Relaxed structures from a DFT study of F on O's site in amorphous In-Ga-Zn oxide (In:Ga:Zn = 3:1:1)

They can include metastable forms and reference structures, such as a clean host or a free molecule. Learned potentials proposed many of the starting structures, and made any amorphous part.

A periodic cell (FGa14In42O97Zn14, charge +1), relaxed in r2SCAN:
168
Lattice="12.9117 0 0 0 12.9117 0 0 0 12.9117" pbc="T T T"
O 7.931 2.816 0.009
O 0.655 3.42 0.034
O 2.446 5.435 0.016
O 10.667 3.123 0.15
O 12.324 6.014 0.278
O 10.085 7.95 0.322
O 2.148 8.247 0.429
In 12.146 1.77 0.622
O 10.901 12.789 0.68
O 8.992 5.612 0.81
O 4.856 8.798 0.838
O 8.022 12.46 0.774
In 6.096 11.303 0.857
Zn 8.543 9.032 1.04
In 3.701 6.878 1.086
O 0.844 0.521 1.197
O 3.831 11.49 1.172
O 12.125 9.564 1.281
In 7.05 1.504 1.442
In 12.681 11.632 1.356
In 3.949 0.78 1.461
In 0.897 5.128 1.482
Ga 7.158 6.024 1.505
Zn 0.683 8.298 1.575
O 3.033 2.762 1.728
In 9.258 3.68 1.671
In 10.876 6.434 1.701
O 5.33 5.824 1.888
O 5.783 0.103 2.282
O 7.421 7.726 2.398
O 9.3 10.239 2.376
In 9.533 12.449 2.373
O 8.973 1.687 2.533
O 5.877 2.938 2.537
O 10.911 4.54 2.562
O 0.12 6.91 2.721
O 2.782 5.841 2.789
In 4.16 4.162 2.899
O 7.843 4.816 2.874
In 5.54 8.717 2.862
O 6.446 10.559 2.935
Zn 10.995 9.655 3.046
F 1.102 10.605 2.972
Zn 3.173 11.167 3.032
O 12.267 1.788 3.131
O 11.453 11.717 3.145
In 1.539 2.017 3.157
O 2.934 0.207 3.279
O 0.833 4.091 3.338
O 10.155 7.46 3.375
O 3.592 9.317 3.356
Zn 8.109 10.277 3.938
Ga 6.725 3.848 3.974
Zn 6.277 12.337 3.992
In 11.8 3.687 4.17
In 1.343 6.057 4.336
In 8.292 7.26 4.289
O 8.312 12.232 4.297
Zn 9.168 2.079 4.416
O 3.219 2.8 4.495
In 12.193 0.11 4.577
O 11.861 9.013 4.652
O 5.204 4.602 4.777
Ga 11.296 7.294 4.842
O 7.303 2.353 4.913
O 5.633 8.186 4.97
In 0.73 9.881 5.024
O 1.139 0.942 5.142
O 12.2 5.751 5.098
In 3.37 0.803 5.329
O 9.962 3.62 5.33
O 10.46 0.933 5.438
O 7.564 5.729 5.4
O 1.733 7.909 5.402
In 3.686 8.807 5.386
O 8.2 9.088 5.441
O 5.063 12.536 5.412
O 2.558 10.652 5.58
Zn 5.719 6.331 5.73
O 12.703 11.51 5.966
O 12.44 3.076 6.199
In 3.552 4.016 6.236
O 10.01 7.23 6.198
In 9.185 12.442 6.245
O 1.676 5.089 6.305
O 3.95 6.227 6.605
Ga 0.83 1.935 6.678
Ga 7.021 2.155 6.685
In 9.068 5.083 6.657
Zn 6.609 9.073 6.834
Ga 9.585 8.92 6.932
O 10.072 10.745 6.866
Zn 10.578 2.46 6.973
In 12.618 5.056 7.049
O 2.618 2.125 7.083
O 7.58 0.38 7.243
O 5.323 1.755 7.267
In 2.164 7.069 7.437
Ga 2.533 10.671 7.453
In 5.462 12.456 7.467
O 7.987 3.401 7.57
O 6.084 7.271 7.617
O 3.383 9.001 7.582
O 3.296 12.315 7.701
O 10.828 4.399 7.846
O 0.129 6.928 7.849
In 11.962 10.931 7.82
O 5.872 10.489 7.934
O 4.57 4.184 8.109
O 8.264 9.073 8.212
O 10.065 1.081 8.288
O 0.309 1.232 8.319
Ga 4.815 6.022 8.405
O 0.993 10.252 8.361
O 8.742 5.794 8.623
O 11.019 8.995 8.556
In 2.264 0.801 8.879
Ga 5.037 2.604 8.911
In 7.416 7.38 9.217
In 8.085 0.736 9.341
Zn 7.413 4.275 9.273
O 3.313 6.816 9.258
Ga 10.146 4.757 9.532
Zn 4.055 8.701 9.467
O 5.959 12.797 9.582
In 12.183 7.468 9.655
O 11.914 11.77 9.712
In 11.611 1.038 9.788
O 6.132 5.693 9.78
O 3.745 1.816 9.911
O 6.677 2.491 9.875
In 9.571 9.796 9.893
In 6.379 10.749 10.041
O 8.368 11.565 10.192
O 5.855 8.734 10.337
O 11.187 3.301 10.393
O 0.692 6.028 10.5
In 0.81 10.605 10.475
O 2.192 12.375 10.498
O 10.873 6.097 10.616
O 8.667 8.084 10.705
O 8.777 4.368 10.835
O 2.608 9.249 10.765
O 9.437 1.117 10.985
In 4.43 0.21 11.15
O 12.55 8.878 11.169
In 2.284 7.051 11.307
O 12.76 1.034 11.556
In 12.375 4.661 11.602
Zn 5.406 5.549 11.584
Ga 9.477 2.852 11.685
O 4.991 11.153 11.709
Zn 6.254 2.697 11.833
O 10.256 10.399 11.81
O 4.722 3.829 11.903
In 9.065 6.462 11.857
O 4.332 7.112 11.908
In 9.396 12.233 12.12
Ga 1.374 0.159 12.154
Ga 5.965 8.312 12.235
O 2.931 1.143 12.466
Ga 11.337 9.126 12.542
In 2.83 3.323 12.579
O 6.905 6.664 12.555
O 1.12 11.195 12.579
O 5.596 1.047 12.733
In 3.187 10.051 12.691
O 7.167 9.704 12.799

A periodic cell (FGa14In42O97Zn14, charge +1), relaxed in HSE06:
168
Lattice="12.9117 0 0 0 12.9117 0 0 0 12.9117" pbc="T T T"
O 7.913 2.825 0.014
O 2.435 5.441 0.034
O 10.636 3.083 0.167
O 12.283 5.97 0.287
O 10.096 7.949 0.328
O 2.158 8.252 0.434
In 12.15 1.774 0.523
O 10.897 12.784 0.652
O 8.985 5.613 0.825
O 8.029 12.454 0.76
O 4.849 8.766 0.859
In 6.099 11.302 0.855
In 3.7 6.866 1.088
Zn 8.543 9.015 1.063
O 3.835 11.495 1.148
O 0.804 0.553 1.179
O 12.133 9.594 1.262
In 12.668 11.663 1.342
In 7.054 1.492 1.422
In 3.97 0.809 1.454
In 0.884 5.132 1.468
Ga 7.14 6.005 1.519
Zn 0.679 8.315 1.566
O 3.014 2.771 1.726
In 9.25 3.67 1.674
In 10.861 6.414 1.712
O 5.309 5.764 1.842
O 5.79 0.087 2.255
O 7.388 7.699 2.434
O 9.306 10.245 2.381
In 9.535 12.455 2.351
O 8.959 1.675 2.533
O 5.813 2.865 2.534
O 10.873 4.534 2.591
O 0.132 6.9 2.689
O 7.796 4.743 2.848
O 2.797 5.856 2.808
In 4.141 4.167 2.895
In 5.528 8.737 2.876
O 6.439 10.562 2.934
Zn 11.02 9.692 3.027
F 1.092 10.646 2.993
Zn 3.161 11.193 2.996
O 11.448 11.758 3.131
O 2.935 0.243 3.249
O 12.286 1.792 3.211
In 1.522 2.03 3.152
O 0.82 4.107 3.308
O 10.148 7.448 3.376
O 3.598 9.361 3.372
Ga 6.684 3.769 3.937
Zn 8.103 10.288 3.926
Zn 6.265 12.349 3.984
In 11.809 3.693 4.175
In 1.34 6.068 4.319
In 8.302 7.293 4.307
O 8.305 12.233 4.288
Zn 9.182 2.071 4.421
O 3.192 2.829 4.489
In 12.193 0.114 4.598
O 11.9 9.005 4.596
O 5.217 4.58 4.764
Ga 11.296 7.309 4.833
O 7.312 2.331 4.917
O 5.594 8.186 4.974
In 0.729 9.895 5.039
O 12.207 5.77 5.089
O 1.156 0.919 5.158
In 3.375 0.841 5.288
O 9.979 3.611 5.342
O 7.593 5.777 5.412
O 1.741 7.908 5.401
In 3.667 8.83 5.382
O 8.187 9.105 5.444
O 5.049 12.573 5.412
O 10.451 0.91 5.463
O 2.538 10.647 5.618
Zn 5.724 6.322 5.72
O 12.662 11.492 5.972
O 12.468 3.087 6.206
In 3.549 4.025 6.235
O 10.032 7.268 6.197
In 9.171 12.412 6.215
O 1.675 5.099 6.283
O 3.961 6.19 6.615
Ga 0.86 1.944 6.672
Ga 7.042 2.14 6.69
In 9.063 5.067 6.655
Zn 6.595 9.056 6.849
Ga 9.572 8.929 6.938
O 10.062 10.747 6.888
Zn 10.596 2.467 6.979
In 12.62 5.074 7.03
O 2.652 2.107 7.061
O 7.615 0.374 7.252
O 5.356 1.738 7.28
In 2.182 7.056 7.425
Ga 2.534 10.65 7.485
In 5.456 12.461 7.468
O 7.984 3.405 7.558
O 6.073 7.263 7.634
O 3.385 8.983 7.584
O 10.841 4.427 7.842
In 11.956 10.92 7.84
O 3.32 12.267 7.77
O 0.161 6.909 7.877
O 5.895 10.509 7.926
O 4.568 4.162 8.107
O 8.263 9.044 8.223
O 10.087 1.132 8.336
O 0.355 1.269 8.326
Ga 4.813 5.999 8.409
O 0.987 10.245 8.379
O 8.742 5.781 8.616
O 11.013 9.009 8.585
In 2.285 0.784 8.874
Ga 5.048 2.59 8.91
In 7.411 7.353 9.217
In 8.096 0.724 9.345
Zn 7.427 4.266 9.275
O 3.314 6.802 9.253
Ga 10.161 4.771 9.532
Zn 4.059 8.674 9.48
O 5.974 12.797 9.582
In 12.195 7.489 9.656
O 11.96 11.8 9.698
In 11.648 1.049 9.764
O 6.131 5.679 9.78
O 3.761 1.788 9.899
O 6.684 2.489 9.874
In 9.534 9.759 9.905
In 6.368 10.755 10.028
O 8.362 11.544 10.19
O 11.205 3.329 10.409
O 5.859 8.746 10.352
O 0.698 6.074 10.529
In 0.815 10.617 10.483
O 2.202 12.378 10.505
O 10.877 6.123 10.602
O 8.644 8.05 10.711
O 8.795 4.376 10.839
O 2.615 9.254 10.782
O 9.403 1.116 11
In 4.438 0.206 11.153
O 12.547 8.898 11.168
In 2.294 7.069 11.319
O 12.783 1.033 11.52
In 12.392 4.691 11.575
Zn 5.402 5.551 11.587
Ga 9.459 2.851 11.688
O 5.01 11.162 11.709
Zn 6.235 2.702 11.828
O 10.242 10.393 11.793
O 4.695 3.83 11.888
In 9.071 6.453 11.874
O 4.327 7.112 11.911
Ga 1.392 0.162 12.148
In 9.392 12.226 12.105
Ga 5.969 8.304 12.249
O 2.937 1.149 12.472
Ga 11.33 9.136 12.537
In 2.824 3.331 12.588
O 6.903 6.659 12.571
O 1.12 11.213 12.582
O 5.59 1.054 12.73
In 3.196 10.045 12.694
O 7.153 9.688 12.841
O 0.655 3.432 12.902

A periodic cell (FGa14In42O97Zn14, charge -1), relaxed in r2SCAN:
168
Lattice="12.9117 0 0 0 12.9117 0 0 0 12.9117" pbc="T T T"
O 0.689 3.428 0.033
O 2.496 5.453 0.045
O 7.94 2.847 0.05
O 10.674 3.137 0.193
O 12.296 5.956 0.295
O 10.162 7.987 0.297
O 2.184 8.279 0.477
In 12.157 1.783 0.612
O 10.911 12.803 0.674
O 9.076 5.697 0.821
O 4.936 8.977 0.77
O 8.01 12.479 0.793
In 6.101 11.251 0.877
Zn 8.637 9.107 0.976
In 3.707 6.924 1.142
O 0.856 0.569 1.223
O 12.155 9.602 1.234
O 3.859 11.522 1.168
In 12.706 11.662 1.332
In 3.937 0.742 1.474
In 7.027 1.561 1.497
In 0.928 5.159 1.472
Ga 7.263 6.212 1.535
O 3.022 2.7 1.75
In 9.26 3.756 1.679
In 10.964 6.539 1.76
Zn 0.822 8.517 1.785
O 5.465 6.448 2.169
O 5.788 0.143 2.33
O 9.374 10.304 2.322
O 7.705 7.86 2.44
In 9.551 12.487 2.369
O 8.963 1.735 2.534
O 5.908 3.138 2.53
F 1.256 10.572 2.603
O 10.837 4.664 2.664
O 0.252 6.919 2.68
O 7.856 4.937 2.836
O 2.847 5.744 2.796
In 5.61 8.582 2.856
O 6.438 10.505 2.924
In 4.075 4.019 3.038
Zn 11.071 9.644 3.008
Zn 3.182 11.111 3.019
O 12.211 1.791 3.151
In 1.496 1.949 3.153
O 11.495 11.7 3.159
O 2.918 0.155 3.3
O 0.82 4.062 3.317
O 3.628 9.237 3.256
O 10.432 7.702 3.476
Zn 8.149 10.232 3.844
Ga 6.747 4.062 4.043
Zn 6.273 12.255 3.989
In 11.78 3.699 4.173
In 1.363 6.003 4.342
In 8.435 7.22 4.335
O 8.311 12.206 4.28
Zn 9.112 2.087 4.423
O 3.186 2.713 4.543
In 12.138 0.135 4.611
O 5.111 4.616 4.819
O 7.252 2.452 4.886
In 0.374 9.814 4.896
O 5.611 8.271 5.049
O 12.226 5.747 5.134
Ga 11.302 7.295 5.105
O 1.112 0.92 5.157
O 9.932 3.608 5.336
O 7.457 5.636 5.302
In 3.584 8.836 5.291
In 3.32 0.695 5.362
O 1.707 7.823 5.402
O 8.307 9.116 5.396
O 5.059 12.463 5.408
O 10.384 0.934 5.456
O 2.325 10.584 5.456
Zn 5.656 6.391 5.729
O 11.472 8.936 5.883
O 12.566 11.531 5.979
O 9.758 6.965 6.117
O 12.407 3.038 6.178
In 9.152 12.391 6.23
In 3.549 3.973 6.294
O 1.673 5.001 6.305
Ga 6.974 2.139 6.643
Ga 0.821 1.936 6.682
In 8.978 5.015 6.659
O 3.928 6.18 6.668
Ga 9.73 8.945 6.841
Zn 6.662 9.05 6.804
Zn 10.555 2.447 6.974
O 2.6 2.122 7.107
In 12.631 4.991 7.078
O 7.565 0.396 7.222
O 5.288 1.73 7.258
Ga 2.429 10.665 7.312
O 9.905 10.858 7.266
In 2.165 7.08 7.426
O 3.374 9.044 7.514
O 3.232 12.322 7.543
In 5.46 12.415 7.458
O 7.903 3.378 7.58
O 6.087 7.227 7.621
In 11.95 10.855 7.838
O 10.819 4.358 7.856
O 0.153 6.842 7.895
O 5.94 10.47 7.951
O 8.336 8.931 8.107
O 4.585 4.164 8.159
O 10.053 1.145 8.348
O 0.322 1.286 8.347
Ga 4.811 6.013 8.434
O 0.997 10.224 8.357
O 8.72 5.722 8.647
O 11.062 8.963 8.66
In 2.286 0.795 8.853
Ga 5.064 2.573 8.916
In 7.439 7.352 9.196
In 8.105 0.745 9.329
Zn 7.407 4.261 9.319
O 3.325 6.862 9.274
Zn 4.061 8.753 9.398
Ga 10.153 4.727 9.542
O 5.934 12.807 9.556
In 12.228 7.466 9.685
O 12.006 11.799 9.707
In 11.628 1.028 9.793
O 6.13 5.693 9.816
In 9.527 9.806 9.81
O 3.75 1.827 9.915
O 6.683 2.476 9.91
In 6.375 10.763 10.063
O 8.35 11.579 10.188
O 5.855 8.739 10.325
O 11.202 3.288 10.427
In 0.853 10.621 10.456
O 2.243 12.39 10.47
O 0.732 6.035 10.555
O 10.895 6.084 10.599
O 8.656 8.088 10.693
O 2.657 9.273 10.766
O 8.796 4.356 10.868
O 9.42 1.108 11.028
In 4.456 0.242 11.163
O 12.662 8.873 11.187
In 2.316 7.098 11.336
O 12.782 1.056 11.562
In 12.393 4.655 11.605
Zn 5.428 5.581 11.616
Ga 9.486 2.84 11.722
O 10.29 10.406 11.735
O 5.018 11.195 11.709
Zn 6.277 2.72 11.866
In 9.135 6.496 11.859
O 4.761 3.866 11.999
O 4.361 7.128 11.981
Ga 1.4 0.182 12.123
In 9.371 12.2 12.132
Ga 6.001 8.358 12.223
O 2.942 1.157 12.462
Ga 11.403 9.166 12.496
O 1.153 11.243 12.549
In 2.856 3.333 12.613
O 6.937 6.701 12.59
O 7.259 9.751 12.724
In 3.227 10.068 12.693
O 5.595 1.089 12.768

A periodic cell (FGa14In42O97Zn14, charge -1), relaxed in HSE06:
168
Lattice="12.9117 0 0 0 12.9117 0 0 0 12.9117" pbc="T T T"
O 7.921 2.858 0.062
O 2.493 5.458 0.065
O 10.639 3.099 0.202
O 12.244 5.886 0.311
O 10.194 7.987 0.306
In 12.16 1.792 0.476
O 2.199 8.29 0.509
O 10.906 12.816 0.615
O 9.081 5.711 0.834
O 4.947 9.021 0.76
O 8.022 12.467 0.792
In 6.109 11.232 0.876
Zn 8.673 9.104 1.017
O 3.875 11.551 1.124
O 0.809 0.628 1.202
In 3.694 6.918 1.157
O 12.167 9.652 1.204
In 12.69 11.71 1.305
In 3.957 0.762 1.46
In 7.029 1.554 1.494
In 0.918 5.162 1.452
Ga 7.256 6.231 1.542
O 3.002 2.692 1.745
In 9.25 3.759 1.675
In 10.967 6.525 1.785
Zn 0.821 8.566 1.825
O 5.459 6.521 2.168
O 5.797 0.129 2.308
In 9.568 12.494 2.344
O 9.431 10.304 2.356
O 8.951 1.727 2.533
O 5.856 3.088 2.548
O 7.712 7.856 2.472
F 1.308 10.651 2.461
O 0.274 6.901 2.638
O 10.793 4.659 2.697
O 7.792 4.891 2.781
O 2.868 5.725 2.807
In 5.603 8.601 2.867
O 6.452 10.5 2.923
Zn 11.16 9.664 3.018
Zn 3.186 11.145 2.967
In 1.467 1.944 3.139
In 4.041 3.985 3.058
O 11.491 11.827 3.118
O 2.921 0.187 3.271
O 12.23 1.813 3.26
O 0.806 4.076 3.282
O 3.644 9.292 3.258
O 10.425 7.668 3.494
Zn 8.17 10.228 3.838
Ga 6.72 4.039 4.029
Zn 6.278 12.257 3.981
In 11.785 3.716 4.183
In 1.361 5.987 4.323
In 8.442 7.214 4.345
O 8.312 12.194 4.285
Zn 9.121 2.089 4.423
O 3.145 2.718 4.546
In 12.126 0.161 4.646
O 5.096 4.591 4.818
In 0.263 9.853 4.848
O 7.262 2.457 4.892
O 12.236 5.771 5.139
Ga 11.287 7.31 5.129
O 5.55 8.267 5.059
O 1.13 0.889 5.181
In 3.317 0.712 5.329
O 9.943 3.608 5.347
O 7.449 5.626 5.269
In 3.531 8.854 5.267
O 1.774 7.729 5.413
O 8.281 9.103 5.399
O 5.045 12.488 5.397
O 10.359 0.931 5.486
O 2.224 10.533 5.479
Zn 5.641 6.382 5.721
O 11.428 8.895 6.014
O 12.478 11.541 5.998
O 9.727 6.933 6.1
O 12.426 3.042 6.189
In 9.149 12.368 6.218
In 3.551 3.964 6.311
O 1.673 4.963 6.294
Ga 6.995 2.126 6.643
In 8.966 5.004 6.648
Ga 0.854 1.951 6.672
O 3.945 6.12 6.706
Zn 6.621 9.023 6.811
Ga 9.682 8.954 6.83
Zn 10.564 2.46 6.981
O 2.638 2.097 7.09
In 12.638 5.001 7.066
O 7.591 0.391 7.226
O 5.317 1.71 7.26
Ga 2.397 10.634 7.317
O 9.873 10.854 7.281
In 2.193 7.049 7.418
In 5.449 12.415 7.445
O 3.363 9.029 7.514
O 3.234 12.275 7.548
O 7.906 3.376 7.572
O 6.089 7.207 7.632
In 11.924 10.813 7.849
O 10.837 4.378 7.857
O 0.202 6.804 7.943
O 5.949 10.484 7.935
O 8.336 8.905 8.125
O 4.593 4.131 8.175
O 0.373 1.319 8.347
O 10.066 1.184 8.388
O 0.979 10.22 8.381
Ga 4.816 5.982 8.45
O 8.721 5.702 8.638
O 11.068 8.984 8.749
In 2.314 0.767 8.831
Ga 5.083 2.544 8.915
In 7.445 7.32 9.193
In 8.112 0.729 9.327
Zn 7.422 4.248 9.323
O 3.338 6.85 9.283
Zn 4.057 8.735 9.406
Ga 10.169 4.735 9.541
O 5.944 12.806 9.536
In 11.671 1.026 9.746
In 12.25 7.489 9.694
O 12.032 11.82 9.681
O 6.137 5.681 9.823
In 9.494 9.77 9.838
O 3.769 1.786 9.897
O 6.693 2.467 9.914
In 6.365 10.769 10.036
O 8.34 11.558 10.187
O 5.858 8.754 10.339
O 11.223 3.31 10.439
In 0.849 10.635 10.459
O 2.264 12.386 10.456
O 0.745 6.09 10.601
O 10.905 6.104 10.583
O 8.633 8.05 10.702
O 2.665 9.278 10.792
O 8.815 4.361 10.87
O 9.366 1.108 11.038
In 4.472 0.238 11.165
O 12.674 8.893 11.197
In 2.335 7.123 11.358
O 12.82 1.062 11.497
In 12.413 4.684 11.573
Zn 5.428 5.596 11.623
Ga 9.461 2.836 11.723
O 10.273 10.403 11.731
O 5.053 11.21 11.696
Zn 6.261 2.73 11.867
In 9.167 6.498 11.879
O 4.742 3.878 11.995
O 4.358 7.135 12.01
Ga 1.426 0.189 12.088
In 9.359 12.196 12.118
Ga 6.021 8.371 12.237
O 2.951 1.166 12.454
Ga 11.408 9.187 12.494
O 1.144 11.281 12.528
In 2.856 3.341 12.623
O 6.934 6.705 12.608
In 3.239 10.065 12.701
O 5.59 1.103 12.768
O 7.286 9.737 12.766
O 0.7 3.439 12.882
